Crystal record: Au3Al2 (Pnma)

The starting structure is a guess, made by putting other elements into another crystal's structure, and relaxing or resizing it with learned potentials.

Method
We optimised the atoms and lattice with plane-wave r2SCAN in our DFT code, keeping the symmetry. For comparison we relaxed it with PBEsol (our DFT code) and the machine-learned potential PET-OMat-S.

Computing times, on virtual CPUs of a shared AMD EPYC server
Method | k-points | One run
r2SCAN (our DFT code) | 3×9×4 | 1.9 min on 2 CPUs
r2SCAN (VASP) | 3×9×4 | not given
PBEsol (our DFT code) | 3×9×4 | 2.1 min on 1 CPU
MS-B86bl (VASP) | 3×9×4 | not given
r2SCAN+D4 (our DFT code) | 3×9×4 | 53 s on 2 CPUs
HSE06 (our DFT code) | 3×9×4 | 84 s on 12 CPUs
HSEsol (our DFT code) | 3×9×4 | 72 s on 12 CPUs
PET-OMat-S | n/a | under 1 s on 1 CPU
One run is the wall time to compute the 20-atom cell from scratch, at fixed geometry with those k-points, plus any analysis of its bands, orbitals and charges, which differs between methods.

The density of states is a broadened average over interpolated bands, and can be 20% or more from the value at the Fermi level itself.

Structure
The crystal is orthorhombic (Pnma). Its primitive cell in extended XYZ format, in Å:
20
Lattice="12.1165 0 0 0 3.6254 0 0 0 8.0406" pbc="T T T"
Al 2.852 0.906 1.037
Al 9.264 2.719 7.004
Al 3.206 2.719 5.057
Al 8.91 0.906 2.983
Al 5.934 0.906 6.868
Al 6.182 2.719 1.173
Al 0.124 2.719 2.847
Al 11.992 0.906 5.193
Au 0.269 0.906 1.019
Au 11.847 2.719 7.022
Au 5.789 2.719 5.039
Au 6.327 0.906 3.002
Au 1.893 0.906 3.549
Au 10.223 2.719 4.491
Au 4.165 2.719 7.57
Au 7.951 0.906 0.471
Au 2.082 0.906 6.58
Au 10.035 2.719 1.46
Au 3.977 2.719 2.56
Au 8.14 0.906 5.481

Properties
Property | r2SCAN | PBEsol | PET-OMat-S
Formation energy (eV/atom) | −0.361 | −0.368 | −0.366
Volume per atom (Å³) | 17.66 | 17.38 | 18.16
Bulk modulus (GPa) | n/a | n/a | 97
Density of states within 0.4 eV of E_F (states/eV per atom) | 0.21 | 0.22 | n/a

It has no band gap in r2SCAN. It has none in HSE06 or HSEsol either. With 4×12×5 k-points in place of 3×9×4, r2SCAN gives a density of states within 0.4 eV of E_F of 0.23 states/eV per atom. The force field EAM has no result, as it relaxes the parent to another structure.

Stability
At 0 K, PET-OMat-S finds no imaginary vibration in a supercell of 40 atoms.